Relaxed structures from a DFT study of (3-dimethylaminopropyl)dimethylindium adsorbed on hydroxylated wurtzite ZnO(0001), with 5.6 bridging OH per nm²

They can include metastable forms and reference structures, such as a clean host or a free molecule. Learned potentials proposed many of the starting structures, and made any amorphous part.

A slab (C7H30InNO54Zn48), relaxed in r2SCAN+rVV10 with the first 54 atoms held:
141
Lattice="11.174 0 0 -5.587 9.677 0 0 0 33" pbc="T T F"
H 0.863 1.576 5
H 6.45 1.576 5
H 0.863 4.802 5
H 6.45 4.801 5
H 0.863 8.027 5
H 6.45 8.027 5
O 0.86 1.577 5.964
O 6.447 1.577 5.964
O 3.672 3.197 5.997
O 9.259 3.197 5.997
O 0.86 4.803 5.964
O 6.447 4.803 5.964
O -1.915 6.423 5.997
O 3.672 6.423 5.997
O 0.86 8.028 5.964
O 6.447 8.029 5.964
O -1.915 9.648 5.997
O 3.672 9.649 5.997
Zn 4.475 1.585 6.592
Zn 10.062 1.585 6.592
Zn 1.898 3.19 6.626
Zn 7.486 3.19 6.626
Zn -1.112 4.81 6.592
Zn 4.475 4.81 6.592
Zn -3.688 6.416 6.626
Zn 1.899 6.416 6.626
Zn -1.112 8.036 6.592
Zn 4.475 8.036 6.592
Zn -3.688 9.642 6.626
Zn 1.898 9.642 6.626
O 4.606 1.587 8.586
O 10.193 1.587 8.586
O 1.752 3.179 8.559
O 7.339 3.179 8.559
O -0.981 4.812 8.586
O 4.606 4.812 8.586
O 1.752 6.405 8.559
O 7.339 6.405 8.559
O -0.981 8.038 8.586
O 4.606 8.038 8.586
O -3.836 9.63 8.559
O 1.752 9.63 8.559
Zn 3.638 3.2 9.166
Zn 9.225 3.2 9.166
Zn -1.949 6.425 9.166
Zn 3.638 6.425 9.166
Zn -1.949 9.651 9.166
Zn 3.638 9.651 9.166
Zn 0.864 1.565 9.272
Zn 6.451 1.565 9.272
Zn 0.864 4.791 9.272
Zn 6.451 4.79 9.272
Zn 0.864 8.016 9.272
Zn 6.451 8.016 9.272
O 9.224 0.009 11.148
O 9.183 3.127 11.144
O -1.938 6.39 11.123
O 3.619 6.453 11.122
O -1.985 9.605 11.148
O 6.395 1.597 11.18
O 3.589 3.235 11.15
O 0.901 4.808 11.225
O 6.43 4.813 11.202
O 0.886 8.034 11.202
O 6.495 8.006 11.228
O 0.861 1.571 11.298
Zn 4.513 1.588 11.702
Zn -1.02 4.75 11.678
Zn 4.575 8.049 11.713
Zn 7.359 0.007 11.806
Zn 4.549 4.853 11.794
Zn -0.998 8.001 11.753
Zn 10.139 1.581 11.903
Zn 1.79 3.205 11.947
Zn 7.332 3.189 11.864
Zn 1.817 6.441 11.906
Zn 7.418 6.365 11.876
Zn -3.79 9.614 11.931
O 4.368 1.58 13.63
O -0.992 4.606 13.596
O 4.65 8.143 13.643
O 7.306 0.151 13.73
O 4.493 4.954 13.727
O -0.932 7.921 13.699
O 7.221 3.178 13.789
O 7.536 6.298 13.838
O 1.822 6.487 13.868
O 10.136 1.559 13.96
O 1.775 3.238 14.005
O -3.766 9.536 13.983
Zn 3.735 3.284 14.33
Zn -1.755 6.271 14.329
Zn 6.435 7.822 14.342
Zn -1.811 9.538 14.316
Zn 3.544 9.587 14.348
Zn 9.072 3.195 14.389
Zn 0.775 4.928 14.375
Zn 0.867 1.54 14.477
Zn 6.177 1.623 14.492
Zn 3.725 6.614 14.546
Zn 0.924 8.186 14.539
Zn 6.333 4.789 14.647
O 5.294 3.18 15.695
O 5.558 6.501 15.694
O 2.803 8.227 15.708
O -0.252 9.587 15.664
O -0.407 5.784 15.84
O 8.597 4.098 16.092
H -1.818 4.692 16.257
H 3.091 1.297 16.465
H -0.078 6.422 16.481
H 5.394 0.033 16.616
N 0.993 1.443 16.61
H -4.06 9.092 16.603
H -1.004 2.028 16.713
H 5.263 3.142 16.655
H 0.154 3.351 16.728
H 5.628 6.511 16.654
H 2.801 8.4 16.654
H 5.368 9.4 16.727
H 7.534 1.058 16.785
H 2.465 2.933 16.758
C 2.34 1.878 17.007
C 0.769 0.06 17.052
C -0.053 2.358 17.144
C 7.418 1.36 17.831
H 6.375 1.198 18.12
H 2.513 1.747 18.081
In 8.031 3.458 18.118
H 5.589 4.834 18.085
H -4.75 9.642 18.14
H 8.037 0.697 18.443
H 6.936 5.958 18.355
C 6.53 4.978 18.623
C -0.191 2.468 18.659
H -0.691 4.568 18.718
C -1.133 3.615 19.031
H -0.578 1.526 19.061
H 0.8 2.615 19.11
H 6.307 4.991 19.692
H -1.238 3.667 20.118

A slab (C7H30InNO54Zn48), relaxed in r2SCAN+rVV10 with the first 54 atoms held:
141
Lattice="11.174 0 0 -5.587 9.677 0 0 0 33" pbc="T T F"
H 0.863 1.576 5
H 6.45 1.576 5
H 0.863 4.802 5
H 6.45 4.801 5
H 0.863 8.027 5
H 6.45 8.027 5
O 0.86 1.577 5.964
O 6.447 1.577 5.964
O 3.672 3.197 5.997
O 9.259 3.197 5.997
O 0.86 4.803 5.964
O 6.447 4.803 5.964
O -1.915 6.423 5.997
O 3.672 6.423 5.997
O 0.86 8.028 5.964
O 6.447 8.029 5.964
O -1.915 9.648 5.997
O 3.672 9.649 5.997
Zn 4.475 1.585 6.592
Zn 10.062 1.585 6.592
Zn 1.898 3.19 6.626
Zn 7.486 3.19 6.626
Zn -1.112 4.81 6.592
Zn 4.475 4.81 6.592
Zn -3.688 6.416 6.626
Zn 1.899 6.416 6.626
Zn -1.112 8.036 6.592
Zn 4.475 8.036 6.592
Zn -3.688 9.642 6.626
Zn 1.898 9.642 6.626
O 4.606 1.587 8.586
O 10.193 1.587 8.586
O 1.752 3.179 8.559
O 7.339 3.179 8.559
O -0.981 4.812 8.586
O 4.606 4.812 8.586
O 1.752 6.405 8.559
O 7.339 6.405 8.559
O -0.981 8.038 8.586
O 4.606 8.038 8.586
O -3.836 9.63 8.559
O 1.752 9.63 8.559
Zn 3.638 3.2 9.166
Zn 9.225 3.2 9.166
Zn -1.949 6.425 9.166
Zn 3.638 6.425 9.166
Zn -1.949 9.651 9.166
Zn 3.638 9.651 9.166
Zn 0.864 1.565 9.272
Zn 6.451 1.565 9.272
Zn 0.864 4.791 9.272
Zn 6.451 4.79 9.272
Zn 0.864 8.016 9.272
Zn 6.451 8.016 9.272
O 9.201 3.121 11.145
O -1.953 6.349 11.14
O 3.617 6.477 11.125
O -1.979 9.662 11.146
O 3.616 9.664 11.126
O 6.43 1.566 11.185
O 3.619 3.236 11.166
O 0.857 4.784 11.239
O 6.422 4.819 11.209
O 0.842 8.046 11.186
O 6.509 8.017 11.234
O 0.893 1.576 11.268
Zn -1.048 8.015 11.693
Zn 4.588 8.081 11.747
Zn 10.164 1.534 11.843
Zn 4.567 1.599 11.77
Zn 7.339 3.178 11.825
Zn -1.048 4.722 11.772
Zn 4.54 4.874 11.777
Zn 1.777 6.449 11.809
Zn 1.81 3.2 11.93
Zn 7.402 6.377 11.896
Zn -3.777 9.63 11.945
Zn 1.784 9.65 11.876
O -1.121 7.95 13.618
O 4.543 1.647 13.71
O 7.251 3.215 13.745
O -1.072 4.538 13.75
O 4.469 5.056 13.734
O 4.677 8.19 13.666
O 10.24 1.473 13.82
O 1.724 6.499 13.758
O 1.706 9.628 13.789
O 7.472 6.287 13.885
O 1.837 3.284 13.984
O -3.722 9.61 13.989
Zn 9.071 2.96 14.328
Zn 3.805 3.316 14.347
Zn 0.766 4.918 14.335
Zn -1.808 6.28 14.337
Zn 3.584 6.696 14.328
Zn -1.778 9.639 14.336
Zn 6.466 7.926 14.41
Zn 0.891 1.593 14.461
Zn 6.3 4.794 14.487
Zn 0.678 8.071 14.481
Zn 3.511 9.615 14.575
Zn 6.393 1.584 14.688
O -0.189 6.266 15.644
O 8.289 1.645 15.745
O 5.364 3.399 15.711
O -0.246 9.582 15.699
O 3.351 7.984 15.889
O 5.933 6.976 16.076
H 5.03 7.309 16.254
H 2.648 7.93 16.543
H 2.987 1.173 16.642
N 0.952 1.734 16.604
H 2.679 2.922 16.577
H 0.441 3.774 16.586
H -0.359 6.267 16.59
H -2.125 7.872 16.632
H -0.447 9.384 16.621
H 10.637 0.267 16.691
H 8.225 1.731 16.701
H 5.32 3.586 16.654
H -4.467 9.345 16.681
H -0.926 2.655 16.786
C 2.344 1.977 17.008
C 0.461 0.424 17.116
C 0.111 2.847 17.064
H 7.247 4.255 17.661
C -2.323 7.803 17.707
H 2.448 2.045 18.095
H 0.176 2.984 18.149
In 6.849 6.942 18.083
H -2.256 8.811 18.127
H -1.53 7.202 18.161
C 6.819 4.796 18.511
C 0.393 0.222 18.627
H 4.508 8.314 18.574
H 5.802 4.431 18.681
C 5.52 8.476 18.963
H 1.379 0.399 19.07
H -0.285 0.966 19.066
H 7.409 4.552 19.397
H 5.46 8.355 20.047

A slab (C7H30InNO54Zn48), relaxed in r2SCAN+rVV10 with the first 54 atoms held:
141
Lattice="11.174 0 0 -5.587 9.677 0 0 0 33" pbc="T T F"
H 0.863 1.576 5
H 6.45 1.576 5
H 0.863 4.802 5
H 6.45 4.801 5
H 0.863 8.027 5
H 6.45 8.027 5
O 0.86 1.577 5.964
O 6.447 1.577 5.964
O 3.672 3.197 5.997
O 9.259 3.197 5.997
O 0.86 4.803 5.964
O 6.447 4.803 5.964
O -1.915 6.423 5.997
O 3.672 6.423 5.997
O 0.86 8.028 5.964
O 6.447 8.029 5.964
O -1.915 9.648 5.997
O 3.672 9.649 5.997
Zn 4.475 1.585 6.592
Zn 10.062 1.585 6.592
Zn 1.898 3.19 6.626
Zn 7.486 3.19 6.626
Zn -1.112 4.81 6.592
Zn 4.475 4.81 6.592
Zn -3.688 6.416 6.626
Zn 1.899 6.416 6.626
Zn -1.112 8.036 6.592
Zn 4.475 8.036 6.592
Zn -3.688 9.642 6.626
Zn 1.898 9.642 6.626
O 4.606 1.587 8.586
O 10.193 1.587 8.586
O 1.752 3.179 8.559
O 7.339 3.179 8.559
O -0.981 4.812 8.586
O 4.606 4.812 8.586
O 1.752 6.405 8.559
O 7.339 6.405 8.559
O -0.981 8.038 8.586
O 4.606 8.038 8.586
O -3.836 9.63 8.559
O 1.752 9.63 8.559
Zn 3.638 3.2 9.166
Zn 9.225 3.2 9.166
Zn -1.949 6.425 9.166
Zn 3.638 6.425 9.166
Zn -1.949 9.651 9.166
Zn 3.638 9.651 9.166
Zn 0.864 1.565 9.272
Zn 6.451 1.565 9.272
Zn 0.864 4.791 9.272
Zn 6.451 4.79 9.272
Zn 0.864 8.016 9.272
Zn 6.451 8.016 9.272
O -1.968 6.418 11.14
O 3.619 9.609 11.148
O 0.861 1.583 11.239
O 6.478 1.555 11.239
O 3.621 3.224 11.196
O 9.188 3.163 11.158
O 0.841 4.841 11.217
O 3.605 6.425 11.178
O 0.855 7.997 11.216
O -1.978 9.665 11.15
O 6.48 4.767 11.275
O 6.473 8.047 11.305
Zn 10.129 1.548 11.73
Zn 4.586 1.577 11.693
Zn -1.049 4.788 11.715
Zn 4.585 4.853 11.742
Zn -1.031 8.039 11.714
Zn 1.737 3.232 11.802
Zn 4.55 8.024 11.771
Zn 1.818 0.02 11.895
Zn 7.395 3.135 11.933
Zn 1.77 6.418 11.931
Zn 7.409 6.394 11.851
Zn 1.788 9.587 11.851
O 10.136 1.469 13.695
O 4.581 1.649 13.688
O -1.124 4.752 13.667
O -1.104 8.075 13.659
O 1.738 3.313 13.823
O 4.612 4.854 13.796
O 4.618 7.99 13.802
O 1.768 9.488 13.824
Zn 3.619 3.241 13.949
O 1.753 6.399 13.928
O 7.424 6.412 13.932
O 1.822 0.102 14.04
O 7.388 3.045 14.034
Zn 6.497 8.09 14.089
Zn 6.479 4.735 14.326
Zn -1.837 6.423 14.349
Zn 3.755 0.025 14.421
Zn 6.385 1.387 14.438
Zn 0.757 1.728 14.408
Zn 9.325 3.104 14.39
Zn 3.623 6.443 14.4
Zn 3.614 9.584 14.388
Zn 0.639 4.843 14.546
Zn 0.667 7.986 14.554
O 5.379 0.06 15.725
O -0.215 3.075 15.738
O -0.296 6.421 15.739
H 2.686 4.598 16.02
O 3.773 9.628 16.348
O 6.225 5.147 16.381
H 10.014 0.635 16.535
H 5.313 5.587 16.451
O 3.851 6.232 16.486
H 6.865 5.849 16.559
H 5.356 0.119 16.686
H -0.288 3.095 16.698
H -0.435 6.47 16.691
C 2.904 5.239 16.889
H 1.954 5.72 17.158
H 1.312 8.191 17.537
H -4.785 9.226 17.579
H 4.346 3.911 17.789
In 3.958 8.004 17.827
H 2.673 3.457 18
C 3.355 4.316 18.013
H 6.672 7.533 17.998
C 6.056 8.407 18.22
C 1.899 8.205 18.459
H 5.912 4.966 18.777
H 1.755 9.178 18.932
H 1.528 7.428 19.126
H -4.932 8.682 19.261
C 3.298 4.91 19.412
H 2.306 5.341 19.569
C 5.632 5.414 19.729
N 4.281 5.968 19.663
H 6.338 6.212 19.954
H 3.422 4.107 20.163
H 5.705 4.648 20.518
C 3.978 6.637 20.923
H 2.982 7.078 20.88
H 4.705 7.433 21.095
H 4.02 5.94 21.775

A slab (H12O54Zn48), relaxed in r2SCAN+rVV10 with the first 54 atoms held:
114
Lattice="11.174 0 0 -5.587 9.677 0 0 0 29" pbc="T T F"
H 0.863 1.576 5
H 6.45 1.576 5
H 0.863 4.802 5
H 6.45 4.801 5
H 0.863 8.027 5
H 6.45 8.027 5
O 0.86 1.577 5.964
O 6.447 1.577 5.964
O 3.672 3.197 5.997
O 9.259 3.197 5.997
O 0.86 4.803 5.964
O 6.447 4.803 5.964
O -1.915 6.423 5.997
O 3.672 6.423 5.997
O 0.86 8.028 5.964
O 6.447 8.029 5.964
O -1.915 9.648 5.997
O 3.672 9.649 5.997
Zn 4.475 1.585 6.592
Zn 10.062 1.585 6.592
Zn 1.898 3.19 6.626
Zn 7.486 3.19 6.626
Zn -1.112 4.81 6.592
Zn 4.475 4.81 6.592
Zn -3.688 6.416 6.626
Zn 1.899 6.416 6.626
Zn -1.112 8.036 6.592
Zn 4.475 8.036 6.592
Zn -3.688 9.642 6.626
Zn 1.898 9.642 6.626
O 4.606 1.587 8.586
O 10.193 1.587 8.586
O 1.752 3.179 8.559
O 7.339 3.179 8.559
O -0.981 4.812 8.586
O 4.606 4.812 8.586
O 1.752 6.405 8.559
O 7.339 6.405 8.559
O -0.981 8.038 8.586
O 4.606 8.038 8.586
O -3.836 9.63 8.559
O 1.752 9.63 8.559
Zn 3.638 3.2 9.166
Zn 9.225 3.2 9.166
Zn -1.949 6.425 9.166
Zn 3.638 6.425 9.166
Zn -1.949 9.651 9.166
Zn 3.638 9.651 9.166
Zn 0.864 1.565 9.272
Zn 6.451 1.565 9.272
Zn 0.864 4.791 9.272
Zn 6.451 4.79 9.272
Zn 0.864 8.016 9.272
Zn 6.451 8.016 9.272
O 9.214 0.002 11.146
O 9.176 3.143 11.134
O -1.941 6.394 11.121
O 3.627 6.44 11.128
O -1.974 9.599 11.15
O 6.393 1.581 11.173
O 3.614 3.248 11.152
O 0.895 4.815 11.219
O 6.435 4.818 11.196
O 0.878 8.022 11.204
O 6.491 8 11.224
O 0.859 1.575 11.346
Zn 4.518 1.589 11.711
Zn -1.026 4.761 11.693
Zn 4.572 8.042 11.713
Zn 4.578 4.862 11.85
Zn -0.999 7.986 11.787
Zn 1.758 9.672 11.815
Zn 10.092 1.591 11.874
Zn 1.82 3.245 11.915
Zn 7.316 3.187 11.854
Zn 1.823 6.441 11.912
Zn 7.421 6.357 11.897
Zn -3.772 9.583 11.904
O 4.35 1.578 13.63
O -0.983 4.595 13.601
O 4.654 8.158 13.637
O 7.292 0.113 13.737
O -0.949 7.908 13.735
O 7.197 3.12 13.752
O 4.554 4.959 13.78
O -3.636 6.331 13.841
O 1.835 6.471 13.868
O 10.105 1.577 13.962
O 1.79 3.249 14
O -3.78 9.563 14.002
Zn 0.852 1.569 14.089
Zn -1.807 9.543 14.338
Zn 3.532 9.579 14.347
Zn 9.032 3.236 14.418
Zn 3.763 3.296 14.359
Zn 0.764 4.934 14.41
Zn -1.775 6.234 14.403
Zn 6.429 7.829 14.363
Zn 6.17 1.61 14.495
Zn 3.75 6.608 14.545
Zn 0.915 8.154 14.543
Zn 6.462 4.756 14.813
O 5.267 3.147 15.725
O 5.573 6.557 15.743
O 2.806 8.204 15.712
O -0.237 9.614 15.688
O 8.211 4.215 15.915
O -0.401 5.784 15.86
H -2.352 4.735 16.449
H -0.04 6.446 16.456
H 5.277 0.049 16.639
H 5.215 3.093 16.683
H 5.599 6.698 16.693
H 2.902 8.315 16.662

The free adsorbate (C7H18InN), relaxed in r2SCAN+rVV10:
27
C7H18InN
In -2.089 0.911 0.638
C -3.497 2.533 0.333
H -3.983 2.772 1.282
H -4.271 2.257 -0.383
H -2.99 3.432 -0.016
C -2.679 -1.134 0.193
H -3.603 -1.389 0.714
H -2.868 -1.235 -0.877
H -1.907 -1.849 0.477
C -0.081 1.235 1.439
C 0.905 0.181 0.946
C 1.009 0.204 -0.582
N 1.906 -0.741 -1.224
C 3.306 -0.495 -0.939
C 1.547 -2.125 -0.992
H 0.257 2.241 1.17
H -0.16 1.219 2.531
H 1.9 0.346 1.377
H 0.585 -0.813 1.274
H 0.005 0.027 -1.001
H 1.304 1.211 -0.9
H 3.592 -0.718 0.103
H 3.544 0.551 -1.142
H 3.922 -1.117 -1.591
H 1.724 -2.462 0.044
H 2.133 -2.767 -1.653
H 0.49 -2.273 -1.222
